Relaxed crystal structures

Fe6CuInN2 (Fm-3m), relaxed in r2SCAN:
{"group": "Fm-3m", "cell": {"a": 7.682}, "sites": [["Cu", "4a", 0, 0, 0], ["Fe", "24d", 0, 0.25, 0.25], ["In", "4b", 0.5, 0.5, 0.5], ["N", "8c", 0.25, 0.25, 0.25]]}

V3InN (Pm-3m), relaxed in r2SCAN:
{"group": "Pm-3m", "cell": {"a": 4.071}, "sites": [["V", "3c", 0, 0.5, 0.5], ["In", "1a", 0, 0, 0], ["N", "1b", 0.5, 0.5, 0.5]]}
